Relaxed point defects in NbO2Br (Pnma)

Each is one defect in a periodic cell, named by the atoms that it adds and removes. Nearby atoms may have rearranged, and its site needn't be the most stable one. Unless it was free, the lattice is the bulk crystal's, which may come from another functional.

One O vacancy (Br32Nb32O63, charge +2), loosely relaxed in r2SCAN+rVV10:
127
Lattice="0 7.356 -7.7663 0 -7.356 -7.7663 -19.3808 0 0" pbc="T T T"
O -10.351 0.921 -13.672
Nb -8.242 0.92 -13.708
O -1.708 -0.968 -13.598
Br -6.166 -0.921 -13.562
Br -13.213 0.918 -13.611
Nb -11.142 -0.92 -13.469
O -9.039 -0.919 -13.505
O -18.714 -0.894 -11.979
O -18.713 2.731 -11.987
Nb -1.488 -0.923 -11.797
Nb -1.487 2.758 -11.797
O -11.329 -0.923 -11.652
Br -15.929 -0.816 -11.721
O -0.66 0.919 -11.689
Br -15.927 2.65 -11.718
O -11.33 2.76 -11.652
O -8.073 -2.755 -11.641
Br -3.504 -2.777 -11.552
O -8.072 0.923 -11.641
Br -3.515 0.919 -11.586
Nb -17.954 -2.747 -11.54
O -0.646 -2.734 -11.535
Nb -17.972 0.919 -11.495
O -10.361 -2.757 -9.787
Nb -8.251 -2.758 -9.825
O -10.356 0.92 -9.785
Nb -8.249 0.92 -9.824
O -10.361 4.599 -9.787
Nb -8.251 4.599 -9.825
O -1.438 -4.664 -9.694
Br -6.178 -4.599 -9.675
Br -13.239 -2.759 -9.734
O -17.778 -2.741 -9.71
Br -6.179 -0.919 -9.673
O -1.488 -0.852 -9.72
O -17.934 0.919 -9.72
Br -13.217 0.921 -9.741
O -1.488 2.692 -9.72
Br -6.177 2.76 -9.676
O -17.775 4.57 -9.711
Br -13.239 4.597 -9.733
Nb -11.15 -4.596 -9.585
O -9.046 -4.596 -9.619
Nb -11.15 -0.918 -9.585
O -9.045 -0.919 -9.619
Nb -11.149 2.76 -9.585
O -9.045 2.76 -9.619
Nb -17.93 -6.435 -7.949
Nb -1.429 -4.601 -7.873
Br -15.866 -0.887 -7.874
Nb -1.443 -0.919 -7.899
Br -15.863 2.726 -7.868
Nb -1.443 2.756 -7.898
Nb -1.428 6.44 -7.874
O -8.069 -6.433 -7.759
Br -3.47 -6.436 -7.777
O -11.336 -4.598 -7.768
O -8.071 -2.755 -7.759
Br -3.467 -2.744 -7.806
O -18.707 -0.907 -7.797
O -11.338 -0.923 -7.768
O -8.068 0.923 -7.759
O -18.708 2.744 -7.79
O -11.338 2.759 -7.768
O -8.071 4.6 -7.759
Br -3.467 4.59 -7.806
O -11.337 6.435 -7.768
Br -15.89 -4.697 -7.713
O -0.607 -2.764 -7.725
Nb -17.923 0.919 -7.687
Br -3.477 0.917 -7.739
O -0.606 4.602 -7.727
Br -15.89 6.537 -7.716
O -0.61 -6.437 -7.568
O -18.685 -4.62 -7.558
Nb -17.904 -2.743 -7.627
O -0.635 0.919 -7.583
Nb -17.904 4.582 -7.628
O -18.685 6.46 -7.565
O -10.354 -2.757 -5.908
Nb -8.243 -2.757 -5.943
O -10.352 0.921 -5.906
Nb -8.243 0.92 -5.942
O -10.354 4.597 -5.908
Nb -8.243 4.597 -5.943
Br -6.168 -4.595 -5.796
O -1.71 -4.545 -5.831
Br -13.234 -2.762 -5.843
O -17.651 -2.66 -5.819
O -1.588 -0.995 -5.827
Br -6.167 -0.92 -5.795
O -17.647 0.914 -5.833
Br -13.224 0.919 -5.844
Br -6.169 2.761 -5.795
O -1.591 2.836 -5.827
O -17.653 4.5 -5.82
Br -13.234 4.604 -5.843
Nb -11.142 -4.595 -5.702
O -9.039 -4.596 -5.738
Nb -11.146 -0.917 -5.702
O -9.039 -0.918 -5.738
Nb -11.146 2.759 -5.702
O -9.04 2.759 -5.738
O -18.738 -0.926 -3.968
Nb -1.48 -0.939 -4.014
Nb -17.965 0.919 -3.974
O -18.738 2.763 -3.973
Nb -1.48 2.774 -4.014
O -8.073 -2.754 -3.875
O -11.332 -0.923 -3.886
O -8.072 0.923 -3.875
O -0.655 0.918 -3.947
O -11.333 2.759 -3.886
Nb -17.953 -2.772 -3.774
O -0.645 -2.785 -3.766
Br -3.503 -2.736 -3.789
Br -15.903 -0.897 -3.79
Br -3.49 0.922 -3.841
Br -15.903 2.733 -3.799
Nb -8.25 0.92 -2.058
O -17.927 0.92 -1.959
Br -13.22 0.921 -1.964
O -10.358 0.92 -2.021
O -9.046 -0.919 -1.852
Br -6.18 -0.918 -1.905
O -1.439 -0.849 -1.929
Nb -11.151 -0.918 -1.819

One O vacancy (Br32Nb32O63), loosely relaxed in r2SCAN+rVV10:
127
Lattice="0 7.356 -7.7663 0 -7.356 -7.7663 -19.3808 0 0" pbc="T T T"
Nb -8.225 0.924 -13.72
Br -6.219 -0.936 -13.583
O -1.613 -0.919 -13.593
O -17.767 0.915 -13.589
Br -13.11 0.943 -13.634
Nb -11.178 -0.865 -13.464
O -9.13 -0.811 -13.549
Nb -1.45 -0.921 -11.774
Nb -1.45 2.759 -11.775
O -8.103 -2.699 -11.664
O -18.723 -0.92 -11.721
Br -15.861 -0.911 -11.668
Br -15.857 2.747 -11.672
O -18.723 2.759 -11.729
Br -3.513 -2.757 -11.629
O -0.653 -2.759 -11.567
O -11.252 -0.821 -11.631
O -8.122 0.924 -11.641
Br -3.515 0.922 -11.634
O -0.655 0.92 -11.576
O -11.252 2.661 -11.633
Nb -17.928 -2.759 -11.525
Nb -17.93 0.92 -11.524
O -10.347 -2.757 -9.779
Nb -8.237 -2.752 -9.84
Nb -8.241 0.921 -9.816
O -10.347 4.599 -9.78
Nb -8.237 4.593 -9.84
O -9.027 -4.594 -9.695
Br -6.17 -4.587 -9.692
O -1.614 -4.597 -9.711
O -17.759 -2.763 -9.706
Br -13.197 -2.769 -9.715
Br -6.178 -0.916 -9.686
O -1.616 -0.913 -9.711
O -17.765 0.92 -9.705
Br -13.208 0.922 -9.719
O -10.337 0.921 -9.693
Br -6.177 2.759 -9.692
O -1.614 2.758 -9.71
O -17.759 4.594 -9.706
Br -13.196 4.614 -9.722
Nb -11.127 -4.604 -9.6
Nb -11.136 -0.918 -9.576
O -9.031 -0.92 -9.595
Nb -11.136 2.761 -9.576
O -9.031 2.763 -9.594
Nb -1.452 -4.597 -7.892
Nb -1.451 -0.919 -7.892
Nb -1.451 2.757 -7.891
Nb -1.452 6.436 -7.892
O -8.142 -6.43 -7.793
O -11.22 -4.706 -7.773
O -18.725 -4.597 -7.842
Br -15.863 -4.608 -7.783
O -8.109 -2.8 -7.77
O -18.724 -0.919 -7.847
Br -15.861 -0.925 -7.784
O -11.33 -0.94 -7.754
O -8.044 0.923 -7.761
O -18.724 2.759 -7.84
Br -15.863 2.764 -7.781
O -11.328 2.778 -7.754
O -8.109 4.643 -7.769
O -18.725 6.437 -7.849
Br -15.862 6.443 -7.788
O -11.221 6.543 -7.771
Br -3.519 -6.434 -7.742
O -0.657 -6.436 -7.686
Br -3.512 -2.757 -7.745
O -0.654 -2.758 -7.694
Br -3.516 0.921 -7.741
O -0.654 0.92 -7.685
Br -3.512 4.599 -7.745
O -0.654 4.598 -7.694
Nb -17.932 -6.436 -7.642
Nb -17.93 -2.757 -7.642
Nb -17.928 0.92 -7.641
Nb -17.93 4.598 -7.642
Nb -8.287 -2.804 -5.953
Nb -8.286 4.646 -5.952
O -10.35 -2.783 -5.893
O -10.324 0.921 -5.896
Nb -8.227 0.92 -5.943
O -10.348 4.624 -5.891
O -9.131 -4.699 -5.782
Br -6.217 -4.566 -5.804
O -1.615 -4.593 -5.827
O -17.764 -2.761 -5.823
Br -13.194 -2.819 -5.845
Br -6.191 -0.957 -5.817
O -9.027 -0.935 -5.753
O -1.61 -0.919 -5.827
O -17.763 0.915 -5.822
Br -13.192 0.919 -5.847
O -9.025 2.776 -5.752
Br -6.187 2.791 -5.816
O -1.612 2.764 -5.827
O -17.765 4.6 -5.823
Br -13.193 4.649 -5.841
Nb -11.179 -4.65 -5.7
Nb -11.117 -0.927 -5.708
Nb -11.115 2.77 -5.707
O -18.724 -0.919 -3.956
Nb -1.45 -0.919 -4.008
O -18.723 2.759 -3.964
Nb -1.45 2.758 -4.008
O -8.104 -2.813 -3.898
Br -3.513 -2.758 -3.863
Br -15.863 -0.924 -3.905
O -11.319 -0.937 -3.891
O -8.026 0.921 -3.901
Br -3.514 0.92 -3.869
Br -15.862 2.759 -3.91
O -11.32 2.774 -3.891
Nb -17.928 -2.757 -3.758
O -0.653 -2.758 -3.801
Nb -17.927 0.92 -3.759
O -0.652 0.92 -3.809
O -10.334 0.921 -2.107
Nb -8.229 0.92 -2.08
Br -13.201 0.92 -1.962
O -9.027 -0.92 -1.924
Br -6.171 -0.929 -1.921
O -1.616 -0.914 -1.944
O -17.764 0.919 -1.94
Nb -11.126 -0.909 -1.832

One O vacancy (Br32Nb32O63, charge +1, atomic moments summing to 0.8 μB), loosely relaxed in r2SCAN+rVV10:
127
Lattice="0 7.356 -7.7663 0 -7.356 -7.7663 -19.3808 0 0" pbc="T T T"
Nb -8.114 0.92 -13.733
Br -6.186 -0.928 -13.567
O -1.618 -0.918 -13.59
O -9.172 -0.731 -13.578
O -17.757 0.916 -13.59
Br -13.135 0.918 -13.636
Nb -11.266 -0.966 -13.47
Nb -1.447 -0.921 -11.772
Nb -1.447 2.76 -11.773
O -8.138 -2.663 -11.672
O -18.721 -0.92 -11.722
Br -15.858 -0.909 -11.663
Br -15.858 2.749 -11.673
O -18.721 2.76 -11.73
Br -3.515 -2.752 -11.622
O -0.652 -2.759 -11.565
O -11.248 -0.807 -11.647
O -8.136 0.923 -11.65
Br -3.517 0.923 -11.628
O -0.654 0.92 -11.574
O -11.248 2.646 -11.647
Nb -17.928 -2.759 -11.525
Nb -17.93 0.921 -11.524
O -10.35 -2.759 -9.766
Nb -8.237 -2.749 -9.843
Nb -8.245 0.921 -9.821
O -10.35 4.602 -9.769
Nb -8.236 4.59 -9.842
O -9.026 -4.595 -9.704
Br -6.18 -4.575 -9.704
O -1.617 -4.598 -9.707
O -17.752 -2.763 -9.707
Br -13.187 -2.778 -9.712
Br -6.187 -0.921 -9.685
O -1.619 -0.912 -9.707
O -17.756 0.92 -9.706
Br -13.198 0.92 -9.718
O -10.341 0.921 -9.686
Br -6.189 2.763 -9.688
O -1.617 2.757 -9.707
O -17.752 4.594 -9.707
Br -13.187 4.621 -9.718
Nb -11.125 -4.61 -9.593
Nb -11.143 -0.918 -9.566
O -9.038 -0.92 -9.581
Nb -11.143 2.761 -9.566
O -9.038 2.763 -9.58
Nb -1.448 -4.597 -7.89
Nb -1.449 -0.918 -7.889
Nb -1.449 2.757 -7.889
Nb -1.448 6.436 -7.89
O -8.108 -6.434 -7.799
O -11.208 -4.75 -7.753
O -18.722 -4.597 -7.841
Br -15.859 -4.604 -7.787
O -8.134 -2.837 -7.766
O -18.722 -0.918 -7.847
Br -15.857 -0.927 -7.786
O -8.03 0.924 -7.767
O -18.722 2.759 -7.839
Br -15.858 2.765 -7.784
O -8.134 4.679 -7.766
O -18.722 6.437 -7.849
Br -15.857 6.44 -7.79
O -11.209 6.583 -7.754
Br -3.522 -6.431 -7.744
O -0.655 -6.436 -7.682
Br -3.512 -2.76 -7.747
O -0.653 -2.757 -7.692
O -11.332 -0.949 -7.745
Br -3.52 0.923 -7.735
O -0.652 0.92 -7.681
O -11.33 2.79 -7.745
Br -3.513 4.602 -7.747
O -0.653 4.598 -7.691
Nb -17.931 -6.436 -7.641
Nb -17.929 -2.757 -7.642
Nb -17.927 0.921 -7.641
Nb -17.929 4.598 -7.642
Nb -8.294 -2.829 -5.952
Nb -8.197 0.921 -5.954
Nb -8.293 4.67 -5.952
O -10.36 -2.775 -5.886
O -10.292 0.922 -5.891
O -10.359 4.617 -5.886
O -9.172 -4.783 -5.812
Br -6.185 -4.587 -5.798
O -1.62 -4.593 -5.824
O -17.755 -2.76 -5.824
Br -13.223 -2.789 -5.828
Br -6.204 -0.983 -5.82
O -9.015 -0.944 -5.774
O -1.615 -0.92 -5.824
O -17.751 0.916 -5.823
Br -13.166 0.923 -5.842
O -9.015 2.785 -5.773
Br -6.2 2.829 -5.822
O -1.617 2.766 -5.824
O -17.755 4.601 -5.824
Br -13.223 4.628 -5.834
Nb -11.266 -4.549 -5.703
Nb -11.102 -0.9 -5.704
Nb -11.102 2.744 -5.703
O -18.722 -0.919 -3.957
Nb -1.449 -0.919 -4.006
O -18.721 2.759 -3.965
Nb -1.449 2.758 -4.007
O -8.138 -2.847 -3.905
Br -3.514 -2.761 -3.856
Br -15.858 -0.92 -3.905
O -11.301 -0.944 -3.89
O -8.013 0.922 -3.914
Br -3.519 0.919 -3.87
Br -15.858 2.757 -3.905
O -11.302 2.784 -3.888
Nb -17.928 -2.757 -3.759
O -0.652 -2.758 -3.799
Nb -17.928 0.92 -3.759
O -0.652 0.92 -3.808
O -10.328 0.921 -2.119
Nb -8.221 0.92 -2.098
Br -13.186 0.919 -1.97
O -9.026 -0.918 -1.935
Br -6.176 -0.941 -1.932
O -1.619 -0.913 -1.941
O -17.755 0.919 -1.941
Nb -11.124 -0.904 -1.827

One O vacancy (Br32Nb32O63, charge +2), loosely relaxed in HSE06:
127
Lattice="0 7.356 -7.7663 0 -7.356 -7.7663 -19.3808 0 0" pbc="T T T"
O -10.348 0.921 -13.682
Nb -8.261 0.921 -13.712
O -1.667 -0.968 -13.582
Br -13.183 0.92 -13.635
Nb -11.13 -0.919 -13.464
O -9.049 -0.919 -13.5
Br -6.209 -0.917 -13.543
O -18.713 -0.896 -11.934
O -18.713 2.733 -11.934
Nb -1.461 -0.921 -11.803
Nb -1.461 2.757 -11.803
O -11.324 -0.918 -11.673
Br -15.963 -0.801 -11.737
O -0.642 0.918 -11.677
Br -15.962 2.636 -11.734
O -11.328 2.757 -11.673
O -8.08 -2.752 -11.62
O -8.081 0.919 -11.618
Br -3.462 0.919 -11.582
Nb -17.961 -2.751 -11.526
Br -3.462 -2.77 -11.538
O -0.635 -2.737 -11.53
Nb -17.977 0.918 -11.466
Br -13.201 -2.76 -9.753
O -10.354 -2.757 -9.799
Nb -8.267 -2.757 -9.829
Br -13.188 0.919 -9.758
O -10.352 0.921 -9.788
Nb -8.267 0.92 -9.828
Br -13.201 4.598 -9.752
O -10.354 4.599 -9.799
Nb -8.267 4.599 -9.829
O -1.431 -4.666 -9.683
Br -6.215 -4.593 -9.655
O -17.776 -2.742 -9.725
Br -6.214 -0.916 -9.655
O -1.482 -0.854 -9.702
O -17.931 0.917 -9.71
O -1.484 2.691 -9.702
Br -6.215 2.764 -9.656
O -17.775 4.577 -9.725
Nb -11.135 -4.596 -9.581
O -9.053 -4.596 -9.616
Nb -11.135 -0.919 -9.58
O -9.054 -0.918 -9.607
Nb -11.135 2.76 -9.581
O -9.054 2.76 -9.616
Nb -17.941 -6.437 -7.976
Nb -1.408 -4.602 -7.886
Br -15.906 -0.884 -7.875
Nb -1.427 -0.921 -7.907
Br -15.905 2.718 -7.874
Nb -1.426 2.757 -7.906
Nb -1.407 6.438 -7.886
Br -3.42 -6.438 -7.759
O -11.329 -4.593 -7.79
Br -3.423 -2.753 -7.799
O -18.715 -0.907 -7.794
O -11.334 -0.926 -7.789
O -18.714 2.743 -7.794
O -11.332 2.765 -7.79
Br -3.421 4.594 -7.799
O -11.332 6.432 -7.789
O -8.077 -6.43 -7.737
Br -15.932 -4.71 -7.726
O -8.08 -2.758 -7.737
O -0.595 -2.764 -7.727
Nb -17.944 0.918 -7.677
O -8.078 0.927 -7.736
Br -3.433 0.918 -7.727
O -8.081 4.596 -7.737
O -0.594 4.6 -7.728
Br -15.93 6.547 -7.723
O -0.595 -6.438 -7.596
O -18.688 -4.623 -7.593
Nb -17.916 -2.744 -7.618
O -0.625 0.918 -7.583
Nb -17.915 4.581 -7.618
O -18.687 6.46 -7.589
Br -13.201 -2.762 -5.862
O -10.352 -2.756 -5.912
Nb -8.263 -2.756 -5.946
Br -13.192 0.921 -5.867
O -10.351 0.921 -5.917
Nb -8.264 0.922 -5.946
Br -13.202 4.603 -5.86
O -10.353 4.598 -5.912
Nb -8.264 4.597 -5.946
Br -6.208 -4.593 -5.775
O -1.667 -4.548 -5.816
O -17.682 -2.674 -5.834
O -1.592 -1 -5.813
Br -6.211 -0.915 -5.776
O -17.658 0.917 -5.84
Br -6.209 2.761 -5.774
O -1.592 2.839 -5.812
O -17.681 4.508 -5.834
Nb -11.13 -4.595 -5.697
O -9.049 -4.595 -5.726
Nb -11.134 -0.916 -5.698
O -9.052 -0.917 -5.734
Nb -11.135 2.759 -5.698
O -9.052 2.76 -5.725
O -18.748 -0.924 -3.984
Nb -1.468 -0.943 -4.025
Nb -17.992 0.918 -3.99
O -0.649 0.918 -3.959
O -18.748 2.761 -3.981
Nb -1.468 2.779 -4.025
O -8.08 -2.751 -3.853
O -11.326 -0.918 -3.907
O -8.081 0.919 -3.852
O -11.33 2.756 -3.907
Nb -17.961 -2.768 -3.76
O -0.635 -2.783 -3.762
Br -3.462 -2.744 -3.776
Br -15.947 -0.89 -3.812
Br -3.45 0.921 -3.823
Br -15.948 2.725 -3.812
Nb -8.267 0.92 -2.062
O -17.933 0.918 -1.977
Br -13.188 0.919 -1.988
O -10.352 0.921 -2.025
Br -6.214 -0.915 -1.888
O -1.43 -0.85 -1.916
Nb -11.135 -0.918 -1.814
O -9.054 -0.918 -1.84

One O vacancy (Br32Nb32O63, charge +1, atomic moments summing to 0.9 μB), loosely relaxed in HSE06:
127
Lattice="0 7.356 -7.7663 0 -7.356 -7.7663 -19.3808 0 0" pbc="T T T"
O -10.335 0.921 -13.676
Nb -8.25 0.921 -13.71
O -1.694 -0.968 -13.575
Br -13.161 0.919 -13.629
Nb -11.119 -0.919 -13.459
O -9.039 -0.919 -13.5
Br -6.21 -0.918 -13.542
O -18.725 -0.896 -11.96
O -18.725 2.732 -11.965
Nb -1.468 -0.926 -11.793
Br -15.957 2.651 -11.752
Nb -1.468 2.762 -11.794
O -11.304 -0.918 -11.667
Br -15.956 -0.808 -11.749
O -0.672 0.919 -11.653
O -11.307 2.755 -11.667
O -8.077 -2.753 -11.62
O -8.078 0.92 -11.619
Br -3.494 0.922 -11.587
Nb -17.964 -2.753 -11.533
Br -3.473 -2.783 -11.542
O -0.641 -2.739 -11.525
Nb -17.992 0.919 -11.5
Br -13.175 -2.759 -9.751
O -10.343 -2.757 -9.793
Nb -8.258 -2.756 -9.827
Br -13.17 0.918 -9.751
O -10.342 0.921 -9.783
Nb -8.257 0.921 -9.826
Br -13.176 4.601 -9.751
O -10.343 4.599 -9.793
Nb -8.258 4.6 -9.828
O -1.467 -4.662 -9.675
Br -6.217 -4.593 -9.654
O -17.776 -2.735 -9.729
Br -6.216 -0.916 -9.655
O -1.53 -0.865 -9.704
O -17.945 0.923 -9.748
O -1.527 2.705 -9.704
Br -6.217 2.764 -9.655
O -17.779 4.568 -9.728
Nb -11.127 -4.595 -9.576
O -9.045 -4.596 -9.615
Nb -11.127 -0.918 -9.575
O -9.045 -0.918 -9.608
Nb -11.127 2.761 -9.576
O -9.045 2.76 -9.615
Nb -17.965 -6.436 -7.972
Nb -1.422 -4.593 -7.877
Br -15.878 -0.923 -7.867
Nb -1.418 -0.902 -7.902
Nb -1.418 2.742 -7.902
Br -15.875 2.762 -7.863
Nb -1.42 6.433 -7.877
Br -3.452 -6.44 -7.759
O -11.31 -4.595 -7.784
Br -3.444 -2.756 -7.791
O -18.711 -0.908 -7.825
O -11.315 -0.926 -7.783
O -18.709 2.748 -7.818
O -11.313 2.764 -7.784
Br -3.443 4.596 -7.791
O -11.312 6.432 -7.783
O -8.075 -6.43 -7.737
Br -15.937 -4.709 -7.726
O -8.077 -2.757 -7.737
O -0.609 -2.758 -7.738
Nb -17.904 0.92 -7.714
O -8.075 0.926 -7.737
Br -3.461 0.919 -7.717
O -8.078 4.596 -7.737
O -0.607 4.597 -7.738
Br -15.937 6.548 -7.729
O -0.625 -6.436 -7.596
O -18.706 -4.618 -7.58
Nb -17.927 -2.735 -7.626
O -0.646 0.92 -7.622
Nb -17.925 4.576 -7.625
O -18.704 6.459 -7.575
Br -13.174 -2.768 -5.859
O -10.339 -2.756 -5.906
Nb -8.252 -2.756 -5.944
Br -13.17 0.919 -5.862
O -10.338 0.921 -5.912
Nb -8.253 0.921 -5.944
Br -13.174 4.603 -5.856
O -10.339 4.598 -5.906
Nb -8.253 4.597 -5.944
Br -6.209 -4.594 -5.775
O -1.696 -4.549 -5.809
O -17.704 -2.659 -5.837
O -1.593 -1.002 -5.814
Br -6.211 -0.915 -5.773
O -17.797 0.911 -5.842
Br -6.211 2.76 -5.773
O -1.594 2.842 -5.814
O -17.7 4.499 -5.835
Nb -11.119 -4.596 -5.693
O -9.039 -4.595 -5.726
Nb -11.124 -0.917 -5.694
O -9.041 -0.917 -5.733
Nb -11.124 2.758 -5.693
O -9.042 2.759 -5.725
Nb -1.445 -0.926 -4.023
Nb -17.947 0.918 -4.003
O -0.659 0.918 -3.96
Nb -1.445 2.761 -4.023
O -8.077 -2.752 -3.853
O -18.74 -0.929 -3.941
O -11.306 -0.917 -3.901
O -8.079 0.92 -3.853
O -18.739 2.765 -3.945
O -11.309 2.755 -3.901
Nb -17.964 -2.768 -3.767
O -0.641 -2.782 -3.761
Br -3.474 -2.732 -3.777
Br -15.918 -0.919 -3.829
Br -3.461 0.92 -3.827
Br -15.917 2.751 -3.828
Nb -8.258 0.921 -2.06
O -17.967 0.919 -1.955
Br -13.171 0.918 -1.981
O -10.342 0.921 -2.021
Br -6.217 -0.915 -1.889
O -1.465 -0.853 -1.908
Nb -11.127 -0.918 -1.809
O -9.045 -0.918 -1.841

One O vacancy (Br32Nb32O63, atomic moments summing to 1.8 μB), loosely relaxed in HSE06:
127
Lattice="0 7.356 -7.7663 0 -7.356 -7.7663 -19.3808 0 0" pbc="T T T"
O -10.332 0.92 -13.677
Nb -8.248 0.92 -13.719
O -1.691 -0.936 -13.569
Br -13.156 0.918 -13.631
Nb -11.117 -0.919 -13.46
O -9.037 -0.92 -13.51
Br -6.209 -0.918 -13.547
O -18.723 -0.893 -11.923
O -18.721 2.73 -11.932
Nb -1.456 -0.922 -11.781
Br -15.94 -0.805 -11.76
Br -15.94 2.65 -11.758
Nb -1.456 2.758 -11.783
O -11.293 -0.917 -11.666
O -11.297 2.753 -11.666
Nb -17.963 -2.764 -11.553
O -8.083 -2.752 -11.629
Br -3.476 -2.783 -11.566
O -0.648 -2.735 -11.551
O -8.084 0.918 -11.628
Br -3.498 0.922 -11.588
O -0.665 0.919 -11.602
Nb -17.975 0.92 -11.476
Br -13.171 -2.759 -9.75
O -10.34 -2.758 -9.792
Nb -8.256 -2.758 -9.835
O -10.34 0.92 -9.782
Nb -8.256 0.92 -9.834
Br -13.171 4.595 -9.751
O -10.34 4.598 -9.792
Nb -8.256 4.599 -9.835
Br -6.218 -4.595 -9.665
O -1.51 -4.644 -9.675
O -17.776 -2.735 -9.727
Br -6.217 -0.917 -9.663
O -1.575 -0.889 -9.703
O -17.89 0.926 -9.731
Br -13.167 0.917 -9.749
O -1.571 2.732 -9.701
Br -6.217 2.764 -9.665
O -17.784 4.568 -9.723
Nb -11.127 -4.597 -9.577
O -9.044 -4.597 -9.623
Nb -11.126 -0.919 -9.575
O -9.044 -0.919 -9.616
Nb -11.126 2.76 -9.576
O -9.044 2.759 -9.623
Nb -17.956 -6.436 -7.952
Nb -1.43 -4.598 -7.875
Br -15.878 -0.932 -7.851
Nb -1.426 -0.908 -7.895
Nb -1.424 2.747 -7.894
Nb -1.427 6.436 -7.874
Br -3.471 -6.441 -7.76
O -11.3 -4.596 -7.783
Br -3.466 -2.762 -7.77
O -18.733 -0.919 -7.82
O -11.305 -0.926 -7.782
O -18.731 2.758 -7.808
Br -15.878 2.77 -7.846
O -11.302 2.762 -7.782
Br -3.463 4.603 -7.768
O -11.303 6.431 -7.782
O -8.078 -6.43 -7.746
Br -15.928 -4.69 -7.709
O -8.081 -2.759 -7.746
O -0.635 -2.763 -7.733
Nb -17.914 0.92 -7.672
O -8.079 0.926 -7.746
Br -3.476 0.921 -7.717
O -0.653 0.919 -7.665
O -8.082 4.596 -7.746
O -0.632 4.602 -7.73
Br -15.927 6.527 -7.715
O -0.636 -6.436 -7.627
O -18.719 -4.611 -7.606
Nb -17.945 -2.735 -7.648
Nb -17.942 4.575 -7.646
O -18.717 6.452 -7.6
Nb -8.25 -2.757 -5.952
Nb -8.251 0.921 -5.952
Nb -8.25 4.596 -5.952
Br -13.167 -2.769 -5.861
O -10.335 -2.757 -5.905
Br -13.166 0.918 -5.862
O -10.336 0.92 -5.911
Br -13.168 4.604 -5.853
O -10.335 4.597 -5.905
Br -6.21 -4.593 -5.778
O -1.693 -4.579 -5.803
O -17.725 -2.67 -5.839
O -1.594 -0.977 -5.816
Br -6.211 -0.916 -5.78
O -17.805 0.915 -5.838
Br -6.212 2.761 -5.779
O -1.596 2.816 -5.816
O -17.721 4.512 -5.834
Nb -11.118 -4.597 -5.693
O -9.037 -4.596 -5.736
Nb -11.123 -0.918 -5.694
O -9.04 -0.918 -5.743
Nb -11.123 2.758 -5.693
O -9.04 2.759 -5.735
Nb -1.427 -0.919 -4.017
Nb -17.917 0.917 -3.955
Nb -1.428 2.754 -4.017
O -8.083 -2.751 -3.862
O -18.74 -0.941 -3.923
O -11.297 -0.918 -3.9
O -8.085 0.918 -3.862
O -0.651 0.918 -3.924
O -18.741 2.776 -3.926
Br -15.891 2.798 -3.851
O -11.299 2.754 -3.9
Nb -17.961 -2.757 -3.784
O -0.646 -2.785 -3.786
Br -3.474 -2.732 -3.797
Br -15.892 -0.963 -3.846
Br -3.463 0.919 -3.835
Nb -8.256 0.92 -2.068
Br -13.169 0.917 -1.982
O -10.341 0.92 -2.019
Br -6.219 -0.915 -1.898
O -1.506 -0.872 -1.908
O -17.907 0.919 -1.936
Nb -11.127 -0.919 -1.809
O -9.045 -0.919 -1.849
